Relaxed structures from a DFT study of gaseous Si(OH)2(OEt); name: ethoxodihydroxosilicon

They can include metastable forms and fragments. An ion may have rearranged or come apart. Learned potentials proposed many of the starting structures.

The neutral form of Si(OH)2(OEt) (2 C, 7 H, 3 O and 1 Si atoms, doublet), relaxed in ωB97X-D3(BJ):
13
pbc="F F F"
Si -1.312 -0.301 1.03
O -2.668 0.634 1.102
H -2.696 1.31 1.787
O -1.479 -1.358 -0.225
H -2.198 -1.995 -0.164
C 1.399 0.239 -1.211
C 1.255 0.155 0.299
O -0.02 0.651 0.715
H 1.264 1.277 -1.552
H 0.645 -0.392 -1.704
H 2.4 -0.103 -1.519
H 1.391 -0.886 0.642
H 2.019 0.769 0.802

The cation of Si(OH)2(OEt) (2 C, 7 H, 3 O and 1 Si atoms, charge +1, singlet), relaxed in ωB97X-D3(BJ):
13
pbc="F F F"
Si -1.384 -0.133 0.648
O -2.655 0.531 1.294
H -2.66 1.339 1.827
O -1.593 -1.455 -0.18
H -2.44 -1.902 -0.318
C 1.394 0.2 -1.19
C 1.38 0.177 0.319
O 0.028 0.479 0.834
H 1.081 1.181 -1.577
H 0.753 -0.59 -1.614
H 2.421 0.013 -1.539
H 1.664 -0.799 0.736
H 2.012 0.957 0.761

The anion of Si(OH)2(OEt) (2 C, 7 H, 3 O and 1 Si atoms, charge -1, singlet), relaxed in ωB97X-D3(BJ):
13
pbc="F F F"
Si 1.189 1.098 -0.998
O 1.523 1.488 0.658
H 0.801 2.023 1.018
O 0.371 2.546 -1.495
H -0.578 2.37 -1.475
C -0.496 -1.316 1.05
C -0.326 -1.118 -0.457
O -0.342 0.231 -0.822
H -0.504 -2.39 1.313
H 0.329 -0.82 1.585
H -1.444 -0.866 1.392
H 0.622 -1.601 -0.778
H -1.145 -1.647 -0.99
